Relaxed structures from a DFT study of a free-standing 1.65 nm diameter [100] nanowire of WSi2 (I4/mmm); 51 atoms per repeat

They can include metastable forms, forms that only their symmetry keeps from distorting, and reference structures, such as a clean host or a free molecule. Many lattices were held, and may come from another functional.

A wire (34 Si and 17 W atoms), relaxed in PBEsol:
51
Lattice="3.2138 0 0 0 27.2 0 0 -13.6 23.5559" pbc="T F F"
Si 1.607 5.611 4.364
Si 1.607 8.959 4.378
W 0 7.276 5.556
W 0 4.137 5.662
W 0 10.428 5.686
Si 1.607 2.541 6.843
Si 1.607 5.669 6.886
Si 1.607 8.869 6.888
Si 1.607 11.989 6.918
Si 0 0.818 8.209
Si 0 4.068 8.167
Si 0 7.268 8.164
Si 0 10.452 8.186
Si 0 13.783 8.339
W 1.607 2.49 9.435
W 1.607 5.687 9.485
W 1.607 8.812 9.485
W 1.607 11.958 9.477
W 1.607 -0.556 9.642
Si 0 0.859 10.839
Si 0 4.093 10.766
Si 0 7.264 10.787
Si 0 10.432 10.786
Si 0 13.642 10.775
Si 1.607 12.075 12.036
Si 1.607 -0.684 12.113
Si 1.607 2.52 12.081
Si 1.607 5.679 12.098
Si 1.607 8.853 12.1
W 0 13.494 13.336
W 0 0.988 13.392
W 0 4.124 13.38
W 0 7.27 13.42
W 0 10.406 13.384
Si 1.607 -0.832 14.551
Si 1.607 12.083 14.648
Si 1.607 2.492 14.689
Si 1.607 5.679 14.72
Si 1.607 8.859 14.717
Si 0 13.573 15.888
Si 0 0.941 15.967
Si 0 4.067 15.985
Si 0 7.269 16.034
Si 0 10.482 15.954
W 1.607 2.51 17.178
W 1.607 12.028 17.17
W 1.607 5.661 17.309
W 1.607 8.89 17.305
Si 0 3.984 18.494
Si 0 7.275 18.548
Si 0 10.563 18.456

A wire (34 Si and 17 W atoms), relaxed in r2SCAN:
51
Lattice="3.2138 0 0 0 27.2 0 0 -13.6 23.5559" pbc="T F F"
Si 1.607 5.593 4.382
Si 1.607 8.975 4.393
W 0 7.277 5.557
W 0 4.114 5.675
W 0 10.447 5.693
Si 1.607 2.536 6.867
Si 1.607 5.662 6.889
Si 1.607 8.878 6.891
Si 1.607 11.997 6.931
Si 0 0.788 8.249
Si 0 4.062 8.18
Si 0 7.271 8.168
Si 0 10.465 8.192
Si 0 13.83 8.369
W 1.607 2.481 9.443
W 1.607 5.685 9.488
W 1.607 8.821 9.489
W 1.607 11.978 9.481
W 1.607 -0.61 9.645
Si 0 0.821 10.835
Si 0 4.083 10.767
Si 0 7.267 10.788
Si 0 10.449 10.787
Si 0 13.655 10.771
Si 1.607 12.109 12.043
Si 1.607 -0.697 12.11
Si 1.607 2.499 12.081
Si 1.607 5.675 12.103
Si 1.607 8.862 12.106
W 0 13.536 13.327
W 0 0.963 13.387
W 0 4.112 13.38
W 0 7.27 13.422
W 0 10.423 13.383
Si 1.607 -0.888 14.51
Si 1.607 12.12 14.631
Si 1.607 2.476 14.681
Si 1.607 5.674 14.72
Si 1.607 8.87 14.714
Si 0 0.923 15.947
Si 0 10.509 15.946
Si 0 13.599 15.875
Si 0 4.045 15.979
Si 0 7.271 16.033
W 1.607 2.476 17.171
W 1.607 12.067 17.158
W 1.607 5.646 17.306
W 1.607 8.907 17.298
Si 0 10.599 18.432
Si 0 3.951 18.472
Si 0 7.279 18.529

A wire (34 Si and 17 W atoms, net moment 1.9 μB), relaxed in r2SCAN:
51
Lattice="3.2138 0 0 0 27.2 0 0 -13.6 23.5559" pbc="T F F"
Si 1.607 5.595 4.385
Si 1.607 8.975 4.392
W 0 7.276 5.558
W 0 4.115 5.677
W 0 10.447 5.691
Si 1.607 2.537 6.87
Si 1.607 5.662 6.892
Si 1.607 8.879 6.89
Si 1.607 11.998 6.926
Si 0 0.787 8.246
Si 0 4.063 8.181
Si 0 7.271 8.168
Si 0 10.465 8.19
Si 0 13.823 8.353
W 1.607 2.479 9.444
W 1.607 5.686 9.489
W 1.607 8.823 9.488
W 1.607 11.984 9.476
W 1.607 -0.612 9.643
Si 0 0.822 10.833
Si 0 4.083 10.767
Si 0 7.268 10.787
Si 0 10.449 10.782
Si 0 13.645 10.768
Si 1.607 12.101 12.033
Si 1.607 -0.697 12.108
Si 1.607 2.498 12.08
Si 1.607 5.676 12.102
Si 1.607 8.865 12.103
W 0 13.523 13.331
W 0 0.964 13.387
W 0 4.113 13.38
W 0 7.274 13.421
W 0 10.429 13.383
Si 1.607 -0.89 14.507
Si 1.607 12.117 14.647
Si 1.607 2.477 14.681
Si 1.607 5.676 14.72
Si 1.607 8.872 14.716
Si 0 0.926 15.948
Si 0 10.507 15.95
Si 0 13.598 15.887
Si 0 4.049 15.979
Si 0 7.273 16.033
W 1.607 2.479 17.172
W 1.607 12.064 17.166
W 1.607 5.649 17.305
W 1.607 8.909 17.297
Si 0 10.592 18.438
Si 0 3.956 18.472
Si 0 7.282 18.532
